Relaxed structures: P63/mmc MoSe2(0001) on Fm-3m RbF(100)

5 cells of MoSe2(0001) on 3 of RbF(100), with [1-100] along [001]; the film is strained by +1.3% and −2.5% in the plane and +0.6% along its normal. The learned potential PET-MAD placed the film on the substrate, for up to three pairs of terminations. DFT then relaxed up to 6 Å on each side of the interface, with the rest of the substrate held and the rest of the film rigid, and the same atoms of each slab alone.

The interface (21 F, 20 Mo, 21 Rb and 40 Se atoms), relaxed in r2SCAN+rVV10:
102
Lattice="3.9514 3.9514 0 -7.9028 3.9514 0 0 0 57.6" pbc="T T F"
Rb 0 0.001 7.162
F -1.976 1.975 7.216
F 1.975 1.975 7.216
Rb -3.951 3.952 7.162
Rb 0 3.952 7.162
F -1.976 5.927 7.216
F 0.001 0.005 9.937
F -3.951 3.956 9.937
F 0.001 3.956 9.937
Rb -1.966 1.984 9.967
Rb 1.985 1.984 9.967
Rb -1.966 5.936 9.967
Rb 0 0 12.762
F -1.976 1.976 12.762
F 1.976 1.976 12.762
Rb -3.951 3.951 12.762
Rb 0 3.951 12.762
F -1.976 5.927 12.762
F 0 0 15.556
Rb -1.976 1.976 15.556
Rb 1.976 1.976 15.556
F -3.951 3.951 15.556
F 0 3.951 15.556
Rb -1.976 5.927 15.556
Rb 0 0 18.351
F -1.976 1.976 18.351
F 1.976 1.976 18.351
Rb -3.951 3.951 18.351
Rb 0 3.951 18.351
F -1.976 5.927 18.351
Rb -1.993 1.949 21.149
Rb -1.994 5.903 21.148
F -3.966 3.925 21.178
F -0.018 3.924 21.176
Rb -5.941 5.9 21.155
F -3.968 7.878 21.177
F -1.996 1.937 23.942
Rb -3.964 3.916 23.938
Rb -0.02 3.919 23.934
F -5.95 5.888 23.946
F -1.996 5.89 23.937
Rb -3.979 7.857 23.937
Se 0.911 0.932 27.272
Se -4.629 2.502 27.269
Se -1.47 3.294 27.268
Se 1.701 4.086 27.268
Se -3.838 5.673 27.268
Mo -0.927 1.464 28.933
Mo 2.234 2.255 28.935
Mo -3.3 3.836 28.932
Mo -0.136 4.622 28.933
Mo -2.508 6.996 28.933
Se 0.906 0.927 30.598
Se -4.625 2.506 30.596
Se -1.467 3.298 30.596
Se 1.696 4.088 30.597
Se -3.835 5.668 30.597
Se -0.935 1.457 33.831
Se 2.226 2.247 33.831
Se -3.306 3.828 33.831
Se -0.145 4.618 33.831
Se -2.516 6.989 33.831
Mo 0.9 0.921 35.497
Mo -4.632 2.501 35.497
Mo -1.471 3.292 35.497
Mo 1.69 4.082 35.497
Mo -3.842 5.663 35.497
Se -0.936 1.457 37.163
Se 2.226 2.247 37.163
Se -3.306 3.828 37.163
Se -0.145 4.618 37.163
Se -2.516 6.989 37.163
Se 0.907 0.925 40.431
Se -4.625 2.506 40.431
Se -1.464 3.296 40.431
Se 1.698 4.086 40.431
Se -3.834 5.667 40.431
Mo -0.928 1.461 42.095
Mo 2.234 2.252 42.095
Mo -3.298 3.832 42.095
Mo -0.137 4.623 42.095
Mo -2.508 6.993 42.095
Se 0.909 0.925 43.76
Se -4.623 2.505 43.76
Se -1.462 3.296 43.76
Se 1.699 4.086 43.76
Se -3.833 5.666 43.76
Se -0.94 1.458 47.059
Se 2.222 2.249 47.059
Se -3.31 3.829 47.059
Se -0.149 4.619 47.059
Se -2.52 6.99 47.059
Mo 0.895 0.921 48.716
Mo -4.637 2.502 48.716
Mo -1.476 3.292 48.716
Mo 1.685 4.082 48.716
Mo -3.847 5.663 48.716
Se -0.938 1.458 50.378
Se 2.223 2.248 50.378
Se -3.309 3.829 50.378
Se -0.148 4.619 50.378
Se -2.519 6.99 50.378

The strained slab of P63/mmc MoSe2(0001) alone (20 Mo and 40 Se atoms), relaxed in r2SCAN+rVV10:
60
Lattice="3.9514 3.9514 0 -7.9028 3.9514 0 0 0 38.4" pbc="T T F"
Se 0.899 0.91 7.633
Se -4.633 2.49 7.633
Se -1.472 3.281 7.633
Se 1.689 4.071 7.633
Se -3.843 5.652 7.633
Mo -0.935 1.447 9.295
Mo 2.226 2.238 9.295
Mo -3.306 3.818 9.295
Mo -0.145 4.608 9.295
Mo -2.515 6.979 9.295
Se 0.899 0.91 10.958
Se -4.633 2.49 10.958
Se -1.472 3.281 10.958
Se 1.689 4.071 10.958
Se -3.843 5.652 10.958
Se -0.947 1.441 14.232
Se 2.214 2.231 14.232
Se -3.318 3.812 14.232
Se -0.157 4.602 14.232
Se -2.528 6.973 14.232
Mo 0.888 0.905 15.898
Mo -4.644 2.485 15.898
Mo -1.483 3.275 15.898
Mo 1.678 4.066 15.898
Mo -3.854 5.646 15.898
Se -0.948 1.441 17.565
Se 2.213 2.231 17.565
Se -3.319 3.812 17.565
Se -0.158 4.602 17.565
Se -2.528 6.973 17.565
Se 0.895 0.909 20.832
Se -4.637 2.489 20.832
Se -1.476 3.28 20.832
Se 1.685 4.07 20.832
Se -3.847 5.65 20.832
Mo -0.94 1.445 22.496
Mo 2.221 2.236 22.496
Mo -3.311 3.816 22.496
Mo -0.15 4.606 22.496
Mo -2.52 6.977 22.496
Se 0.896 0.909 24.161
Se -4.636 2.489 24.161
Se -1.475 3.279 24.161
Se 1.687 4.07 24.161
Se -3.845 5.65 24.161
Se -0.952 1.442 27.46
Se 2.209 2.232 27.46
Se -3.323 3.813 27.46
Se -0.162 4.603 27.46
Se -2.532 6.974 27.46
Mo 0.882 0.905 29.117
Mo -4.65 2.486 29.117
Mo -1.489 3.276 29.117
Mo 1.672 4.066 29.117
Mo -3.859 5.647 29.117
Se -0.951 1.442 30.779
Se 2.211 2.232 30.779
Se -3.322 3.813 30.779
Se -0.16 4.603 30.779
Se -2.531 6.974 30.779
